Relaxed surfaces of WGeSi (P4/nmm)

Miller indices refer to the conventional cell with roughly a = 3.4 Å, c = 7.7 Å. A slab's termination, or an adsorbate's site, needn't be the most stable one. Unless it was free, the lattice is the bulk crystal's, which may come from another functional.

A (001) slab (4 Ge, 4 Si and 4 W atoms), relaxed in r2SCAN:
12
Lattice="3.4264 0 0 0 3.4264 0 0 0 28.4713" pbc="T T F"
Ge 2.57 2.57 7.481
W 0.857 0.857 8.54
Si 2.57 0.857 10.405
Si 0.857 2.57 10.405
W 2.57 2.57 12.289
Ge 0.857 0.857 13.435
Ge 2.57 2.57 15.036
W 0.857 0.857 16.183
Si 2.57 0.857 18.067
Si 0.857 2.57 18.067
W 2.57 2.57 19.931
Ge 0.857 0.857 20.99

A (101) slab (10 Ge, 10 Si and 10 W atoms), relaxed in r2SCAN:
30
Lattice="3.4264 0 0 0 8.3944 0 0 0 29.4671" pbc="T T F"
Ge 2.57 1.745 7.583
Si 2.57 6.578 7.607
W 0.857 8.3 8.533
W 2.57 4.172 8.569
Si 0.857 5.892 9.189
Ge 0.857 2.45 9.585
Ge 2.57 0.291 10.504
Si 2.57 5.246 10.801
W 2.57 2.806 11.63
W 0.857 6.957 11.608
Si 0.857 4.542 12.374
Ge 0.857 1.052 12.72
Ge 2.57 7.324 13.625
Si 2.57 3.847 13.949
W 2.57 1.426 14.75
W 0.857 5.573 14.717
Si 0.857 3.152 15.518
Ge 0.857 8.069 15.842
Ge 2.57 5.946 16.747
Si 2.57 2.457 17.093
W 0.857 4.193 17.837
W 2.57 0.042 17.859
Si 0.857 1.753 18.666
Ge 0.857 6.707 18.963
Ge 2.57 4.549 19.882
Si 2.57 1.107 20.278
W 0.857 2.826 20.898
W 2.57 7.094 20.934
Si 0.857 0.421 21.86
Ge 0.857 5.254 21.884
